Relaxed point defects in CaZrGe2O7 (C2)

Each is one defect in a periodic cell, named by the atoms that it adds and removes. Nearby atoms may have rearranged, and its site needn't be the most stable one. Unless it was free, the lattice is the bulk crystal's, which may come from another functional.

One O vacancy (Ca6Ge12O41Zr6, charge +2), loosely relaxed in r2SCAN:
65
Lattice="1.9582 0 -9.5722 0.9791 -8.8177 -4.7861 -10.5019 -4.4088 -0.001" pbc="T T T"
O -6.047 -11.932 -13.379
O 0.715 -9.283 -13.382
O -3.62 -10.519 -13.098
Ge -6.61 -10.738 -12.222
Ge -2.685 -10.603 -11.62
O 2.368 -7.027 -11.601
Ge 0.667 -6.418 -11.526
O -1.994 -6.224 -10.872
O -5.583 -10.734 -10.79
O -2.82 -9.161 -10.635
O 0.1 -7.831 -10.622
O 0.72 -4.934 -10.58
Ca -8.453 -13.108 -9.885
Ca -5.004 -8.881 -9.609
Ca -8.485 -4.564 -9.603
Ca -1.618 -4.394 -9.599
Zr -1.615 -7.889 -9.479
Zr 1.771 -3.613 -9.475
Zr -5.127 -3.378 -9.442
O -7.269 -9.389 -8.717
O -3.505 -7.532 -8.681
O 0.108 -3.316 -8.497
O -4.502 -10.711 -8.309
O -0.761 -9.261 -8.251
O -7.872 -6.453 -8.338
O -1.09 -6.228 -8.283
O -4.13 -4.768 -8.342
Ge -7.334 -10.801 -7.624
O 1.476 -6.907 -7.563
Ge -0.389 -1.875 -7.558
Ge -3.978 -6.312 -7.516
O -2.041 -2.397 -7.228
O -5.503 -7.021 -6.898
Ge -3.656 -10.804 -6.762
Ge -0.078 -6.314 -6.846
Ge -7.174 -6.4 -6.722
O -6.601 -10.606 -6.071
O -2.934 -6.3 -6.11
O 0.592 -1.823 -6.126
O -3.589 -9.26 -5.91
O -7.111 -4.84 -5.888
O 0.006 -4.83 -5.889
O -4.127 -3.184 -5.851
O -0.545 -7.627 -5.766
O -7.717 -7.687 -5.645
Ca -5.787 -8.739 -5.026
Ca -2.433 -4.437 -4.917
Zr -5.842 -3.516 -4.877
Zr -2.409 -7.895 -4.844
Zr -9.534 -7.858 -4.679
O -0.914 -3.139 -3.889
O -4.23 -7.67 -3.784
O -4.647 -4.797 -3.819
O -1.928 -6.262 -3.565
O -9.125 -6.015 -3.564
O -7.66 -3.613 -3.522
O -8.771 -9.117 -3.278
Ge -4.75 -6.27 -2.848
Ge -1.45 -1.986 -2.688
O -6.528 -6.457 -2.598
Ge -7.868 -5.3 -2.606
O -2.991 -2.676 -2.078
O -0.371 -2.1 -1.273
O -8.236 -4.729 -1.006
O -5.339 -3.268 -0.98

One O vacancy (Ca6Ge12O41Zr6, charge -2), loosely relaxed in r2SCAN:
65
Lattice="1.9582 0 -9.5722 0.9791 -8.8177 -4.7861 -10.5019 -4.4088 -0.001" pbc="T T T"
Ca -7.567 -13.199 -14.175
O -6.009 -11.721 -13.491
O 0.605 -9.239 -13.36
O -3.478 -10.564 -13.169
Ge -6.756 -10.445 -12.334
O 2.393 -7.386 -11.735
Ge -2.666 -10.661 -11.633
Ge 0.877 -6.46 -11.536
O -5.479 -10.714 -10.955
O -2.032 -6.207 -10.888
O -2.723 -9.15 -10.724
O -6.673 -7.575 -10.688
O 0.926 -4.918 -10.639
O 0.153 -7.69 -10.464
Ca -8.374 -13.12 -9.805
Ca -1.346 -4.359 -9.809
Ca -5.02 -8.864 -9.72
Zr -8.426 -7.84 -9.623
Zr -1.651 -7.828 -9.523
Zr -5.198 -3.387 -9.495
O -3.531 -7.501 -8.667
O -6.752 -12.065 -8.627
O -7.259 -9.206 -8.586
O 0.233 -3.239 -8.619
O -7.878 -6.298 -8.352
O -4.433 -10.657 -8.341
O -0.839 -9.266 -8.341
O -1.102 -6.155 -8.308
O -4.419 -4.811 -8.28
Ge -7.324 -10.712 -7.663
Ge -0.389 -1.911 -7.638
O 1.479 -6.799 -7.459
Ge -4.134 -6.342 -7.477
O -2.02 -2.48 -7.266
Ge -0.109 -6.244 -6.861
Ge -3.694 -10.835 -6.772
O -5.591 -7.132 -6.828
Ge -7.377 -6.564 -6.604
O -6.448 -10.611 -6.165
O -3.01 -6.253 -6.112
O 0.441 -1.749 -6.115
O -3.529 -9.289 -5.908
O -7.047 -4.868 -5.941
O -0.081 -4.754 -5.922
O -0.603 -7.561 -5.787
O -4.081 -3.168 -5.778
Ca -5.839 -8.751 -4.997
Zr -5.988 -3.471 -4.964
Zr -2.462 -7.863 -4.853
Zr -9.473 -7.77 -4.807
Ca -2.466 -4.429 -4.811
O -7.897 -8.648 -4.264
O -4.255 -7.609 -3.825
O -4.733 -4.772 -3.797
O -0.84 -3.191 -3.788
O -9.056 -6.069 -3.576
O -1.913 -6.284 -3.509
Ge -4.831 -6.244 -2.849
Ge -1.466 -1.941 -2.713
O -6.487 -6.7 -2.422
O -3.001 -2.707 -2.157
Ge -8.147 -6.168 -2.078
O -0.486 -1.789 -1.27
O -8.26 -4.707 -1.107
O -5.258 -3.316 -0.936

One O vacancy (Ca6Ge12O41Zr6, charge -1, atomic moments summing to 0.7 μB), loosely relaxed in r2SCAN:
65
Lattice="1.9582 0 -9.5722 0.9791 -8.8177 -4.7861 -10.5019 -4.4088 -0.001" pbc="T T T"
O -5.992 -11.763 -13.504
O 0.642 -9.208 -13.343
O -3.506 -10.572 -13.165
Ge -6.6 -10.474 -12.381
O -8.07 -11.6 -11.777
Ge -2.676 -10.646 -11.632
Ge 0.843 -6.402 -11.545
O -5.444 -10.673 -10.975
O -2.037 -6.206 -10.897
O -2.727 -9.139 -10.722
O -6.675 -7.598 -10.695
O 0.907 -4.867 -10.655
O 0.188 -7.685 -10.501
Ca -8.344 -13.106 -9.838
Ca -1.356 -4.354 -9.799
Ca -5.021 -8.852 -9.673
Zr -8.43 -7.835 -9.599
Zr -1.633 -7.827 -9.535
Zr -5.147 -3.416 -9.521
Ca -8.535 -4.401 -9.438
O -3.503 -7.514 -8.654
O -6.755 -12.04 -8.64
O -7.277 -9.202 -8.569
O 0.22 -3.22 -8.628
O -0.798 -9.26 -8.365
O -4.436 -10.663 -8.344
O -7.888 -6.311 -8.296
O -1.078 -6.159 -8.326
O -4.377 -4.823 -8.297
Ge -7.328 -10.707 -7.646
Ge -0.389 -1.892 -7.646
Ge -4.115 -6.35 -7.473
O 1.487 -6.808 -7.401
O -2.02 -2.443 -7.255
Ge -0.118 -6.25 -6.858
Ge -3.699 -10.812 -6.771
O -5.577 -7.126 -6.814
Ge -7.351 -6.571 -6.562
O -6.445 -10.591 -6.149
O -2.994 -6.252 -6.112
O 0.48 -1.768 -6.13
O -3.556 -9.284 -5.887
O -7.071 -4.854 -5.939
O -0.109 -4.745 -5.928
O -0.61 -7.561 -5.781
O -4.098 -3.164 -5.792
Ca -5.939 -8.738 -4.915
Zr -2.469 -7.864 -4.852
Zr -5.975 -3.478 -4.94
Ca -2.487 -4.423 -4.83
Zr 0.946 -3.352 -4.803
O -8.134 -8.934 -4.07
O -4.264 -7.626 -3.832
O -4.756 -4.782 -3.805
O -0.846 -3.186 -3.789
O -9.026 -6.098 -3.608
O -1.942 -6.257 -3.519
Ge -4.832 -6.262 -2.859
Ge -1.471 -1.924 -2.704
O -6.502 -6.766 -2.526
O -3.004 -2.68 -2.158
Ge -8.137 -6.202 -2.093
O -0.459 -1.791 -1.284
O -8.214 -4.736 -1.125
O -5.253 -3.315 -0.954

One O vacancy (Ca6Ge12O41Zr6), relaxed in r2SCAN:
65
Lattice="1.9582 0 -9.5722 0.9791 -8.8177 -4.7861 -10.5019 -4.4088 -0.001" pbc="T T T"
Ca 2.923 -8.79 -14.333
O -5.872 -12.043 -13.424
O 0.541 -9.249 -13.289
O -3.573 -10.67 -13.104
Ge -6.403 -10.74 -12.372
O -8.036 -11.374 -12.041
O -4.577 -7.059 -11.701
Ge -2.694 -10.761 -11.599
Ge 0.859 -6.345 -11.588
O -5.507 -10.642 -10.878
O -2.007 -6.234 -10.845
O -2.61 -9.268 -10.653
O 0.944 -4.825 -10.694
O 0.316 -7.643 -10.531
Ca -4.942 -8.778 -9.709
Zr -5.084 -3.515 -9.668
Zr -1.519 -7.862 -9.575
Zr 1.895 -3.438 -9.559
Ca -1.632 -4.378 -9.527
O -6.866 -11.962 -8.659
O -7.291 -9.127 -8.621
O -3.334 -7.655 -8.585
O 0.159 -3.255 -8.551
O -3.91 -4.822 -8.53
O -0.384 -9.191 -8.441
O -4.526 -10.604 -8.345
O -8.012 -6.241 -8.331
O -1.076 -6.212 -8.289
Ge -7.372 -10.615 -7.65
Ge -3.893 -6.31 -7.585
Ge -0.412 -1.899 -7.534
O 1.47 -6.779 -7.312
O -5.52 -6.915 -7.194
O -2.034 -2.563 -7.208
Ge -3.686 -10.695 -6.814
Ge -7.149 -6.315 -6.803
Ge -0.163 -6.271 -6.792
O -6.52 -10.614 -6.122
O -3.019 -6.23 -6.069
O 0.499 -1.796 -6.047
O -3.665 -9.208 -5.872
O -7.15 -4.816 -5.892
O -7.709 -7.668 -5.821
O -0.693 -7.619 -5.777
O -0.163 -4.793 -5.839
O -4.204 -3.265 -5.765
Ca -6.008 -8.826 -4.8
Zr -2.54 -7.857 -4.781
Ca -2.484 -4.41 -4.793
Zr -6.025 -3.491 -4.779
Zr -9.485 -7.843 -4.746
Ca -9.546 -4.427 -4.618
O -4.362 -7.62 -3.788
O -0.845 -3.198 -3.814
O -8.385 -9.211 -3.668
O -5.044 -4.865 -3.634
O -2.007 -6.244 -3.508
O -8.956 -6.316 -3.444
Ge -1.403 -1.895 -2.779
Ge -4.993 -6.366 -2.699
O -3.02 -2.503 -2.363
Ge -8.319 -6.567 -1.749
O -0.51 -1.839 -1.262
O -8.152 -4.848 -1.117
O -5.213 -3.22 -1.029

One O vacancy (Ca6Ge12O41Zr6, charge +1, atomic moments summing to 0.7 μB), loosely relaxed in r2SCAN:
65
Lattice="1.9582 0 -9.5722 0.9791 -8.8177 -4.7861 -10.5019 -4.4088 -0.001" pbc="T T T"
O -5.967 -11.977 -13.4
O 0.681 -9.183 -13.249
O -3.586 -10.593 -13.114
Ge -6.493 -10.736 -12.28
O -8.042 -11.405 -11.654
Ge -2.694 -10.672 -11.611
Ge 0.8 -6.315 -11.55
O -5.494 -10.668 -10.851
O -2.144 -6.206 -10.86
O -2.776 -9.172 -10.694
O 0.832 -4.801 -10.654
O 0.171 -7.646 -10.575
O -6.653 -7.617 -10.547
Ca -8.409 -13.047 -9.88
Ca -1.407 -4.354 -9.718
Ca -5.035 -8.859 -9.561
Zr -8.478 -7.888 -9.574
Zr -1.642 -7.863 -9.589
Zr -5.082 -3.455 -9.526
O -6.801 -12.097 -8.585
O -3.445 -7.596 -8.59
O 0.212 -3.179 -8.589
O -7.376 -9.255 -8.516
O -0.644 -9.218 -8.423
O -1.097 -6.201 -8.368
O -4.474 -10.682 -8.275
O -7.938 -6.273 -8.284
O -4.197 -4.824 -8.33
Ge -7.385 -10.762 -7.589
Ge -0.37 -1.87 -7.553
Ge -3.971 -6.338 -7.484
O 1.46 -6.952 -7.318
O -2.016 -2.429 -7.187
O -5.512 -7.04 -6.873
Ge -0.179 -6.401 -6.905
Ge -3.651 -10.776 -6.739
Ge -7.16 -6.361 -6.723
O -6.538 -10.629 -6.071
O -2.948 -6.254 -6.064
O -0.18 -4.877 -5.991
O 0.52 -1.82 -6.026
O -7.146 -4.83 -5.854
O -3.586 -9.26 -5.845
O -0.665 -7.69 -5.82
O -4.16 -3.187 -5.779
O -7.771 -7.643 -5.66
Ca -5.881 -8.754 -4.917
Zr 0.872 -3.64 -4.91
Zr -2.459 -7.882 -4.78
Ca -2.518 -4.399 -4.811
Zr -5.953 -3.477 -4.79
O -0.784 -3.118 -3.853
O -4.249 -7.636 -3.779
O -4.775 -4.806 -3.76
O -8.71 -9.233 -3.577
O -1.879 -6.213 -3.557
Ge -4.907 -6.298 -2.833
O -6.606 -6.834 -2.693
Ge -1.438 -1.892 -2.749
O -2.971 -2.623 -2.2
Ge -8.206 -6.269 -2.058
O -0.356 -1.844 -1.369
O -8.154 -4.791 -1.083
O -5.22 -3.27 -0.934
Ca -10.46 -4.444 -0.034
